Relaxed structures from a DFT study of Mn at the coincidence interface of Mo(110) with Ta-terminated WC-type TaN(0001)

They can include metastable forms and reference structures, such as a clean host or a free molecule. Learned potentials proposed many of the starting structures, and made any amorphous part.

A periodic cell (MnMo89N42Ta56, net moment 2.8 μB), relaxed in r2SCAN with the first 43 atoms held:
188
Lattice="0 7.7175 0 -13.6428 0 0 -0.8689 -1.413 24.5561" pbc="T T T"
Mo -1.758 2.197 0.004
N -2.921 0.584 20.647
N -0.978 2.755 20.648
N -3.889 3.339 20.65
N -1.952 5.534 20.647
N -7.773 -1.166 20.66
N -10.701 -0.664 20.681
N -13.643 -0.034 20.654
N -5.828 1.098 20.654
N -8.746 1.564 20.668
N -11.68 2.104 20.679
N -6.8 3.826 20.656
N -9.723 4.302 20.677
N -12.662 4.89 20.669
N -4.857 6.083 20.653
Ta -3.247 -0.994 22.13
Ta -6.16 -0.54 22.134
Ta -9.056 -0.163 22.14
Ta -11.999 0.39 22.127
Ta -1.297 1.133 22.113
Ta -4.219 1.757 22.135
Ta -7.124 2.152 22.134
Ta -10.029 2.562 22.143
Ta -12.984 3.204 22.12
Ta -2.275 3.939 22.121
Ta -5.192 4.478 22.135
Ta -8.088 4.849 22.136
Ta -11.01 5.319 22.138
Ta -13.963 6.031 22.116
Mo -5.319 0.777 24.472
Mo -13.533 0.854 24.507
Mo -8.064 0.914 24.455
Mo -10.793 0.975 24.521
Mo -3.522 3.332 24.538
Mo -14.448 3.413 24.513
Mo -6.231 3.389 24.458
Mo -11.696 3.512 24.545
Mo -8.98 3.528 24.464
Mo -4.416 5.9 24.501
Mo -12.614 6.034 24.532
Mo -7.147 6.01 24.453
Mo -1.721 5.962 24.546
Mo -9.89 6.125 24.488
Mo -8.104 1.019 2.148
Mo -5.388 0.989 2.137
Mo -6.294 3.573 2.134
Mo -7.2 6.156 2.138
Mo -13.564 0.993 2.217
Mo -10.838 1.024 2.185
Mo -2.661 0.973 2.182
Mo -3.574 3.549 2.168
Mo -11.751 3.589 2.203
Mo -9.012 3.594 2.159
Mo -0.831 3.554 2.205
Mo -4.483 6.127 2.153
Mo -1.743 6.121 2.19
Mo -12.66 6.15 2.219
Mo -9.922 6.168 2.173
Mo -12.658 2.296 4.413
Mo -9.924 2.301 4.405
Mo -7.21 2.298 4.386
Mo -4.489 2.287 4.39
Mo -1.756 2.29 4.407
Mo -13.574 4.868 4.414
Mo -10.832 4.87 4.411
Mo -8.112 4.874 4.394
Mo -5.397 4.863 4.386
Mo -2.669 4.857 4.4
Mo -11.742 7.442 4.412
Mo -9.02 7.449 4.397
Mo -6.304 7.439 4.385
Mo -3.579 7.428 4.394
Mo -0.847 7.439 4.416
Mo -13.57 1.014 6.632
Mo -10.84 1.027 6.646
Mo -5.399 1.011 6.635
Mo -2.675 1.015 6.622
Mo -11.748 3.595 6.642
Mo -9.023 3.594 6.65
Mo -6.305 3.584 6.64
Mo -3.581 3.583 6.622
Mo -0.851 3.591 6.638
Mo -12.657 6.161 6.636
Mo -9.93 6.17 6.649
Mo -7.213 6.162 6.642
Mo -4.493 6.153 6.627
Mo -1.762 6.157 6.63
Mo -8.11 1.016 6.655
Mo -3.574 -0.281 8.844
Mo -0.852 -0.263 8.821
Mo -1.757 2.3 8.822
Mo -5.41 4.843 8.843
Mo -13.586 4.896 8.838
Mo -6.29 -0.294 8.897
Mo -11.75 -0.242 8.868
Mo -9.023 -0.248 8.891
Mo -12.671 2.332 8.856
Mo -9.928 2.326 8.89
Mo -7.215 2.298 8.891
Mo -4.487 2.284 8.858
Mo -10.836 4.904 8.879
Mo -8.114 4.883 8.896
Mo -2.694 4.876 8.867
Mo -2.706 0.944 11.041
Mo -3.579 3.514 11.044
Mo -12.657 6.242 11.043
Mo -5.394 0.941 11.082
Mo -13.58 1.048 11.057
Mo -8.1 1.039 11.13
Mo -10.849 1.14 11.098
Mo -6.257 3.546 11.115
Mo -9.022 3.649 11.13
Mo -0.861 3.583 11.087
Mo -11.753 3.708 11.066
Mo -7.212 6.135 11.118
Mn -4.533 6.086 11.068
Mo -1.757 6.148 11.082
Mo -9.938 6.266 11.12
Ta -6.152 -0.507 13.442
Ta -10.993 5.312 13.448
Ta -3.235 6.665 13.449
Ta -9.05 -0.122 13.457
Ta -11.978 0.351 13.452
Ta -1.293 1.058 13.471
Ta -4.218 1.745 13.457
Ta -7.125 2.203 13.458
Ta -10.018 2.585 13.451
Ta -12.965 3.137 13.464
Ta -2.256 3.87 13.484
Ta -5.179 4.489 13.458
Ta -8.086 4.9 13.454
Ta -13.947 5.952 13.472
N -10.689 -0.667 14.914
N -13.629 -0.077 14.921
N -2.921 0.554 14.932
N -5.825 1.104 14.934
N -8.738 1.578 14.933
N -11.667 2.084 14.909
N -0.963 2.713 14.938
N -3.888 3.325 14.943
N -6.793 3.84 14.937
N -9.712 4.31 14.923
N -12.646 4.853 14.913
N -1.944 5.502 14.936
N -4.857 6.082 14.938
N -7.765 6.568 14.934
Ta -6.156 -0.572 16.349
Ta -12.001 0.468 16.346
Ta -10.051 2.676 16.349
Ta -12.976 3.235 16.349
Ta -11.026 5.427 16.347
Ta -13.951 6.008 16.35
Ta -3.236 6.602 16.348
Ta -9.077 -0.069 16.351
Ta -1.286 1.064 16.35
Ta -4.21 1.644 16.351
Ta -7.129 2.169 16.352
Ta -2.26 3.836 16.356
Ta -5.183 4.399 16.352
Ta -8.103 4.909 16.351
N -10.703 -0.628 17.795
N -13.628 -0.049 17.791
N -2.911 0.539 17.792
N -5.831 1.08 17.795
N -8.753 1.59 17.798
N -11.677 2.132 17.794
N -0.96 2.722 17.793
N -3.885 3.299 17.794
N -6.804 3.823 17.797
N -9.728 4.336 17.797
N -12.652 4.898 17.793
N -1.936 5.494 17.792
N -4.858 6.052 17.794
N -7.778 6.564 17.797
Ta -3.239 -1.104 19.235
Ta -6.159 -0.574 19.238
Ta -9.082 -0.073 19.243
Ta -12.006 0.479 19.24
Ta -1.289 1.08 19.233
Ta -4.213 1.651 19.237
Ta -7.133 2.165 19.24
Ta -10.057 2.676 19.244
Ta -12.98 3.25 19.238
Ta -2.265 3.85 19.235
Ta -5.186 4.4 19.238
Ta -8.107 4.903 19.241
Ta -11.032 5.432 19.243
Ta -13.956 6.025 19.235

A periodic cell (MnMo89N42Ta56, net moment 3 μB), relaxed in r2SCAN with the first 43 atoms held:
188
Lattice="0 7.7175 0 -13.6428 0 0 -0.8689 -1.413 24.5561" pbc="T T T"
Mo -1.758 2.197 0.004
N -2.921 0.584 20.647
N -0.978 2.755 20.648
N -3.889 3.339 20.65
N -1.952 5.534 20.647
N -7.773 -1.166 20.66
N -10.701 -0.664 20.681
N -13.643 -0.034 20.654
N -5.828 1.098 20.654
N -8.746 1.564 20.668
N -11.68 2.104 20.679
N -6.8 3.826 20.656
N -9.723 4.302 20.677
N -12.662 4.89 20.669
N -4.857 6.083 20.653
Ta -3.247 -0.994 22.13
Ta -6.16 -0.54 22.134
Ta -9.056 -0.163 22.14
Ta -11.999 0.39 22.127
Ta -1.297 1.133 22.113
Ta -4.219 1.757 22.135
Ta -7.124 2.152 22.134
Ta -10.029 2.562 22.143
Ta -12.984 3.204 22.12
Ta -2.275 3.939 22.121
Ta -5.192 4.478 22.135
Ta -8.088 4.849 22.136
Ta -11.01 5.319 22.138
Ta -13.963 6.031 22.116
Mo -5.319 0.777 24.472
Mo -13.533 0.854 24.507
Mo -8.064 0.914 24.455
Mo -10.793 0.975 24.521
Mo -3.522 3.332 24.538
Mo -14.448 3.413 24.513
Mo -6.231 3.389 24.458
Mo -11.696 3.512 24.545
Mo -8.98 3.528 24.464
Mo -4.416 5.9 24.501
Mo -12.614 6.034 24.532
Mo -7.147 6.01 24.453
Mo -1.721 5.962 24.546
Mo -9.89 6.125 24.488
Mo -5.387 0.994 2.14
Mo -6.293 3.577 2.134
Mo -7.199 6.159 2.137
Mo -13.563 0.998 2.22
Mo -10.837 1.027 2.186
Mo -8.104 1.023 2.15
Mo -2.658 0.977 2.18
Mo -11.749 3.593 2.204
Mo -9.01 3.598 2.16
Mo -3.572 3.552 2.169
Mo -0.827 3.558 2.204
Mo -4.482 6.131 2.152
Mo -1.742 6.124 2.191
Mo -12.658 6.156 2.218
Mo -9.922 6.173 2.174
Mo -12.653 2.305 4.416
Mo -9.922 2.311 4.41
Mo -7.207 2.306 4.388
Mo -4.486 2.293 4.385
Mo -1.754 2.298 4.41
Mo -13.568 4.876 4.417
Mo -10.827 4.882 4.411
Mo -8.112 4.883 4.393
Mo -5.393 4.869 4.384
Mo -2.666 4.865 4.399
Mo -6.302 7.447 4.385
Mo -3.574 7.434 4.393
Mo -0.84 7.447 4.416
Mo -11.738 7.451 4.415
Mo -9.015 7.456 4.399
Mo -13.562 1.031 6.634
Mo -8.114 1.029 6.649
Mo -5.394 1.019 6.633
Mo -2.666 1.03 6.627
Mo -11.743 3.609 6.644
Mo -6.301 3.593 6.641
Mo -3.573 3.594 6.63
Mo -0.838 3.602 6.629
Mo -12.653 6.177 6.641
Mo -7.208 6.169 6.644
Mo -4.487 6.167 6.626
Mo -1.75 6.171 6.626
Mo -10.834 1.035 6.65
Mo -9.021 3.605 6.655
Mo -9.935 6.184 6.662
Mo -3.568 -0.277 8.841
Mo -0.848 -0.239 8.83
Mo -1.724 2.307 8.848
Mo -12.652 2.372 8.843
Mo -13.579 4.921 8.844
Mo -2.66 4.88 8.823
Mo -6.303 -0.267 8.877
Mo -11.768 -0.198 8.897
Mo -9.018 -0.24 8.897
Mo -9.927 2.348 8.893
Mo -7.207 2.31 8.893
Mo -4.481 2.297 8.85
Mo -10.833 4.928 8.89
Mo -8.114 4.897 8.902
Mo -5.397 4.868 8.861
Mo -3.579 3.549 11.027
Mo -4.483 6.08 11.043
Mo -5.378 0.931 11.086
Mo -8.108 1.034 11.133
Mo -2.698 1.015 11.055
Mn -13.549 1.106 11.064
Mo -10.833 1.163 11.095
Mo -6.281 3.52 11.113
Mo -11.775 3.723 11.077
Mo -9.022 3.661 11.136
Mo -0.858 3.661 11.078
Mo -7.191 6.135 11.129
Mo -1.741 6.211 11.081
Mo -12.661 6.284 11.061
Mo -9.949 6.271 11.124
Ta -11.982 0.335 13.427
Ta -1.29 1.03 13.45
Ta -10.022 2.579 13.449
Ta -6.159 -0.497 13.457
Ta -9.057 -0.13 13.456
Ta -4.219 1.75 13.461
Ta -7.128 2.204 13.458
Ta -12.966 3.116 13.457
Ta -2.26 3.853 13.474
Ta -5.187 4.502 13.456
Ta -8.091 4.896 13.459
Ta -10.995 5.297 13.451
Ta -13.959 5.923 13.479
Ta -3.242 6.674 13.468
N -10.694 -0.672 14.911
N -13.63 -0.098 14.917
N -2.914 0.559 14.936
N -5.825 1.105 14.94
N -8.74 1.574 14.933
N -11.666 2.076 14.906
N -0.969 2.703 14.925
N -3.891 3.324 14.943
N -6.795 3.839 14.939
N -9.714 4.305 14.926
N -12.646 4.84 14.911
N -1.949 5.494 14.941
N -4.857 6.081 14.943
N -7.768 6.566 14.938
Ta -12.004 0.462 16.339
Ta -1.284 1.058 16.344
Ta -10.054 2.671 16.348
Ta -12.978 3.227 16.345
Ta -11.028 5.422 16.346
Ta -13.953 6.001 16.349
Ta -6.158 -0.573 16.354
Ta -9.08 -0.072 16.351
Ta -4.21 1.643 16.353
Ta -7.131 2.168 16.354
Ta -2.262 3.832 16.353
Ta -5.185 4.397 16.354
Ta -8.105 4.907 16.354
Ta -3.237 6.601 16.354
N -10.705 -0.631 17.793
N -13.628 -0.053 17.788
N -2.91 0.538 17.792
N -5.832 1.079 17.797
N -8.755 1.587 17.798
N -11.679 2.127 17.791
N -0.961 2.718 17.79
N -3.885 3.297 17.795
N -6.806 3.822 17.798
N -9.73 4.333 17.797
N -12.653 4.894 17.791
N -1.936 5.489 17.793
N -4.859 6.05 17.797
N -7.78 6.563 17.798
Ta -3.239 -1.106 19.236
Ta -6.16 -0.575 19.24
Ta -9.083 -0.074 19.243
Ta -12.006 0.477 19.238
Ta -1.289 1.079 19.231
Ta -4.213 1.65 19.237
Ta -7.134 2.164 19.24
Ta -10.058 2.674 19.244
Ta -12.981 3.249 19.236
Ta -2.265 3.848 19.234
Ta -5.187 4.399 19.239
Ta -8.108 4.902 19.242
Ta -11.032 5.43 19.243
Ta -13.956 6.023 19.235

A periodic cell (MnMo89N42Ta56, net moment 2.5 μB), relaxed in r2SCAN with the first 43 atoms held:
188
Lattice="0 7.7175 0 -13.6428 0 0 -0.8689 -1.413 24.5561" pbc="T T T"
Mo -1.758 2.197 0.004
N -2.921 0.584 20.647
N -0.978 2.755 20.648
N -3.889 3.339 20.65
N -1.952 5.534 20.647
N -7.773 -1.166 20.66
N -10.701 -0.664 20.681
N -13.643 -0.034 20.654
N -5.828 1.098 20.654
N -8.746 1.564 20.668
N -11.68 2.104 20.679
N -6.8 3.826 20.656
N -9.723 4.302 20.677
N -12.662 4.89 20.669
N -4.857 6.083 20.653
Ta -3.247 -0.994 22.13
Ta -6.16 -0.54 22.134
Ta -9.056 -0.163 22.14
Ta -11.999 0.39 22.127
Ta -1.297 1.133 22.113
Ta -4.219 1.757 22.135
Ta -7.124 2.152 22.134
Ta -10.029 2.562 22.143
Ta -12.984 3.204 22.12
Ta -2.275 3.939 22.121
Ta -5.192 4.478 22.135
Ta -8.088 4.849 22.136
Ta -11.01 5.319 22.138
Ta -13.963 6.031 22.116
Mo -5.319 0.777 24.472
Mo -13.533 0.854 24.507
Mo -8.064 0.914 24.455
Mo -10.793 0.975 24.521
Mo -3.522 3.332 24.538
Mo -14.448 3.413 24.513
Mo -6.231 3.389 24.458
Mo -11.696 3.512 24.545
Mo -8.98 3.528 24.464
Mo -4.416 5.9 24.501
Mo -12.614 6.034 24.532
Mo -7.147 6.01 24.453
Mo -1.721 5.962 24.546
Mo -9.89 6.125 24.488
Mo -8.102 1.012 2.148
Mo -5.386 0.984 2.139
Mo -6.291 3.567 2.135
Mo -7.196 6.151 2.138
Mo -13.562 0.987 2.218
Mo -10.835 1.016 2.185
Mo -2.658 0.967 2.181
Mo -3.571 3.543 2.168
Mo -0.827 3.548 2.205
Mo -11.748 3.582 2.203
Mo -9.009 3.589 2.162
Mo -12.657 6.144 2.219
Mo -4.48 6.121 2.153
Mo -1.74 6.113 2.19
Mo -9.92 6.162 2.171
Mo -12.65 2.284 4.413
Mo -9.918 2.291 4.405
Mo -7.203 2.286 4.387
Mo -4.482 2.273 4.388
Mo -1.752 2.278 4.41
Mo -2.663 4.846 4.401
Mo -13.567 4.856 4.415
Mo -10.826 4.861 4.411
Mo -8.107 4.863 4.393
Mo -5.392 4.852 4.384
Mo -11.734 7.43 4.411
Mo -9.013 7.438 4.4
Mo -6.298 7.428 4.386
Mo -3.574 7.416 4.391
Mo -0.839 7.427 4.414
Mo -13.56 0.997 6.632
Mo -8.109 0.999 6.648
Mo -5.389 0.991 6.636
Mo -2.664 0.996 6.622
Mo -11.739 3.575 6.644
Mo -6.297 3.565 6.642
Mo -3.574 3.57 6.626
Mo -0.834 3.57 6.628
Mo -12.648 6.145 6.632
Mo -7.203 6.143 6.646
Mo -4.478 6.133 6.635
Mo -1.749 6.143 6.629
Mo -10.835 1.01 6.653
Mo -9.015 3.577 6.651
Mo -9.923 6.15 6.652
Mo -3.566 -0.313 8.844
Mo -0.835 -0.283 8.818
Mo -1.748 2.271 8.82
Mo -13.568 4.88 8.838
Mo -11.741 -0.261 8.867
Mo -9.011 -0.27 8.899
Mo -6.295 -0.305 8.882
Mo -12.677 2.328 8.87
Mo -9.916 2.303 8.884
Mo -7.2 2.28 8.896
Mo -4.48 2.256 8.854
Mo -5.389 4.839 8.862
Mo -2.631 4.824 8.853
Mo -10.827 4.887 8.878
Mo -8.105 4.86 8.902
Mo -2.644 0.972 11.045
Mo -3.592 3.486 11.02
Mo -5.365 0.891 11.093
Mo -13.559 1.001 11.065
Mo -8.098 1.012 11.134
Mo -10.848 1.114 11.092
Mo -6.268 3.493 11.121
Mo -9.016 3.631 11.131
Mn -0.84 3.562 11.09
Mo -11.725 3.68 11.051
Mo -4.458 6.038 11.06
Mo -7.182 6.106 11.129
Mo -12.671 6.196 11.055
Mo -9.93 6.247 11.12
Mo -1.764 6.151 11.071
Ta -10.027 2.581 13.45
Ta -12.98 3.169 13.441
Ta -2.279 3.901 13.447
Ta -11.003 5.317 13.447
Ta -6.163 -0.501 13.457
Ta -9.059 -0.128 13.455
Ta -11.986 0.369 13.457
Ta -1.297 1.079 13.481
Ta -4.222 1.758 13.456
Ta -7.129 2.196 13.459
Ta -5.195 4.504 13.458
Ta -8.094 4.89 13.457
Ta -13.961 5.982 13.476
Ta -3.248 6.699 13.472
N -10.698 -0.662 14.913
N -13.636 -0.06 14.928
N -2.927 0.575 14.945
N -5.83 1.11 14.94
N -8.746 1.58 14.931
N -11.68 2.097 14.901
N -0.977 2.727 14.933
N -3.889 3.339 14.937
N -6.8 3.841 14.938
N -9.72 4.312 14.922
N -12.652 4.867 14.909
N -1.954 5.517 14.935
N -4.86 6.088 14.942
N -7.772 6.569 14.937
Ta -12.008 0.477 16.346
Ta -10.059 2.68 16.348
Ta -12.983 3.246 16.341
Ta -2.265 3.847 16.346
Ta -11.033 5.432 16.345
Ta -13.958 6.018 16.35
Ta -6.162 -0.568 16.354
Ta -9.084 -0.065 16.351
Ta -1.291 1.076 16.352
Ta -4.216 1.655 16.353
Ta -7.135 2.173 16.354
Ta -5.188 4.405 16.353
Ta -8.109 4.911 16.352
Ta -3.242 6.612 16.355
N -10.707 -0.624 17.795
N -13.631 -0.043 17.792
N -2.914 0.546 17.794
N -5.835 1.084 17.797
N -8.758 1.592 17.797
N -11.683 2.138 17.792
N -0.964 2.731 17.79
N -3.887 3.305 17.794
N -6.808 3.826 17.797
N -9.733 4.34 17.796
N -12.657 4.903 17.79
N -1.939 5.498 17.792
N -4.862 6.056 17.797
N -7.783 6.567 17.798
Ta -3.241 -1.102 19.236
Ta -6.162 -0.573 19.24
Ta -9.084 -0.071 19.243
Ta -12.008 0.482 19.239
Ta -1.291 1.084 19.233
Ta -4.215 1.654 19.237
Ta -7.135 2.166 19.24
Ta -10.059 2.678 19.244
Ta -12.983 3.254 19.236
Ta -2.266 3.853 19.233
Ta -5.188 4.402 19.239
Ta -8.11 4.905 19.241
Ta -11.034 5.434 19.243
Ta -13.958 6.028 19.235

A periodic cell (MnMo89N42Ta56, net moment 2.7 μB), relaxed in r2SCAN with the first 43 atoms held:
188
Lattice="0 7.7175 0 -13.6428 0 0 -0.8689 -1.413 24.5561" pbc="T T T"
Mo -1.758 2.197 0.004
N -2.921 0.584 20.647
N -0.978 2.755 20.648
N -3.889 3.339 20.65
N -1.952 5.534 20.647
N -7.773 -1.166 20.66
N -10.701 -0.664 20.681
N -13.643 -0.034 20.654
N -5.828 1.098 20.654
N -8.746 1.564 20.668
N -11.68 2.104 20.679
N -6.8 3.826 20.656
N -9.723 4.302 20.677
N -12.662 4.89 20.669
N -4.857 6.083 20.653
Ta -3.247 -0.994 22.13
Ta -6.16 -0.54 22.134
Ta -9.056 -0.163 22.14
Ta -11.999 0.39 22.127
Ta -1.297 1.133 22.113
Ta -4.219 1.757 22.135
Ta -7.124 2.152 22.134
Ta -10.029 2.562 22.143
Ta -12.984 3.204 22.12
Ta -2.275 3.939 22.121
Ta -5.192 4.478 22.135
Ta -8.088 4.849 22.136
Ta -11.01 5.319 22.138
Ta -13.963 6.031 22.116
Mo -5.319 0.777 24.472
Mo -13.533 0.854 24.507
Mo -8.064 0.914 24.455
Mo -10.793 0.975 24.521
Mo -3.522 3.332 24.538
Mo -14.448 3.413 24.513
Mo -6.231 3.389 24.458
Mo -11.696 3.512 24.545
Mo -8.98 3.528 24.464
Mo -4.416 5.9 24.501
Mo -12.614 6.034 24.532
Mo -7.147 6.01 24.453
Mo -1.721 5.962 24.546
Mo -9.89 6.125 24.488
Mo -8.1 1.007 2.147
Mo -5.385 0.978 2.139
Mo -6.29 3.561 2.135
Mo -7.194 6.146 2.137
Mo -13.561 0.98 2.218
Mo -10.833 1.01 2.185
Mo -2.658 0.961 2.18
Mo -3.572 3.537 2.168
Mo -0.827 3.542 2.203
Mo -11.747 3.576 2.201
Mo -9.008 3.583 2.16
Mo -12.656 6.137 2.215
Mo -4.48 6.116 2.152
Mo -1.74 6.106 2.19
Mo -9.918 6.157 2.172
Mo -12.648 2.273 4.41
Mo -9.916 2.278 4.403
Mo -7.202 2.273 4.386
Mo -4.483 2.262 4.387
Mo -1.75 2.266 4.407
Mo -13.559 4.841 4.416
Mo -10.823 4.849 4.408
Mo -5.391 4.839 4.386
Mo -2.663 4.834 4.397
Mo -8.104 4.85 4.389
Mo -11.734 7.416 4.408
Mo -9.01 7.424 4.399
Mo -6.303 7.419 4.39
Mo -3.571 7.403 4.39
Mo -0.837 7.415 4.411
Mo -13.555 0.976 6.624
Mo -10.827 0.983 6.631
Mo -5.39 0.967 6.633
Mo -2.664 0.978 6.622
Mo -6.299 3.548 6.641
Mo -3.575 3.543 6.624
Mo -9.007 3.564 6.633
Mo -0.832 3.553 6.622
Mo -12.643 6.128 6.629
Mo -9.917 6.133 6.643
Mo -7.201 6.122 6.644
Mo -4.483 6.117 6.63
Mo -1.749 6.12 6.624
Mo -8.123 0.995 6.668
Mo -11.717 3.546 6.655
Mo -3.565 -0.337 8.845
Mo -0.829 -0.317 8.814
Mo -1.737 2.248 8.82
Mo -12.668 2.283 8.841
Mo -13.559 4.85 8.823
Mo -2.649 4.809 8.834
Mo -11.72 -0.259 8.856
Mo -9.003 -0.31 8.889
Mo -6.303 -0.336 8.886
Mo -4.482 2.231 8.853
Mn -9.911 2.284 8.879
Mo -7.181 2.252 8.892
Mo -8.124 4.807 8.897
Mo -5.39 4.815 8.866
Mo -10.828 4.87 8.863
Mo -2.666 0.91 11.024
Mo -3.571 3.449 11.03
Mo -11.707 3.614 11.019
Mo -12.644 6.156 11.048
Mo -5.361 0.866 11.103
Mo -13.557 0.97 11.068
Mo -8.116 1.008 11.113
Mo -10.834 1.063 11.084
Mo -6.271 3.473 11.118
Mo -0.835 3.527 11.084
Mo -9.02 3.614 11.133
Mo -4.464 6.006 11.065
Mo -7.183 6.086 11.13
Mo -1.75 6.083 11.058
Mo -9.928 6.22 11.109
Ta -10.03 2.589 13.447
Ta -11.011 5.324 13.446
Ta -6.172 -0.502 13.456
Ta -9.061 -0.13 13.451
Ta -11.995 0.386 13.462
Ta -1.302 1.113 13.473
Ta -4.227 1.774 13.456
Ta -7.135 2.189 13.458
Ta -12.981 3.186 13.459
Ta -2.28 3.925 13.472
Ta -5.2 4.505 13.455
Ta -8.094 4.886 13.459
Ta -13.969 6.01 13.473
Ta -3.256 6.722 13.462
N -10.701 -0.656 14.91
N -13.643 -0.043 14.929
N -2.927 0.587 14.941
N -5.832 1.114 14.938
N -8.749 1.581 14.927
N -11.68 2.104 14.908
N -0.977 2.75 14.936
N -3.894 3.346 14.942
N -6.803 3.842 14.938
N -9.724 4.316 14.919
N -12.66 4.884 14.914
N -1.956 5.532 14.942
N -4.863 6.094 14.939
N -7.776 6.571 14.935
Ta -9.086 -0.062 16.349
Ta -12.01 0.484 16.348
Ta -10.061 2.685 16.347
Ta -12.984 3.255 16.347
Ta -11.035 5.439 16.345
Ta -6.164 -0.563 16.353
Ta -1.293 1.086 16.353
Ta -4.217 1.661 16.353
Ta -7.137 2.176 16.353
Ta -2.268 3.856 16.354
Ta -5.191 4.41 16.353
Ta -8.111 4.915 16.352
Ta -13.96 6.029 16.351
Ta -3.244 6.621 16.354
N -10.709 -0.62 17.795
N -13.633 -0.036 17.793
N -2.916 0.552 17.794
N -5.836 1.087 17.796
N -8.759 1.595 17.797
N -11.683 2.142 17.794
N -0.965 2.736 17.793
N -3.89 3.309 17.795
N -6.81 3.829 17.797
N -9.734 4.343 17.796
N -12.658 4.91 17.793
N -1.941 5.506 17.794
N -4.863 6.06 17.796
N -7.784 6.57 17.797
Ta -3.242 -1.099 19.236
Ta -6.162 -0.571 19.239
Ta -9.085 -0.069 19.243
Ta -12.009 0.484 19.24
Ta -1.292 1.087 19.233
Ta -4.216 1.656 19.238
Ta -7.136 2.168 19.24
Ta -10.06 2.679 19.244
Ta -12.983 3.257 19.238
Ta -2.267 3.856 19.235
Ta -5.189 4.405 19.239
Ta -8.11 4.906 19.241
Ta -11.035 5.436 19.243
Ta -13.959 6.031 19.236
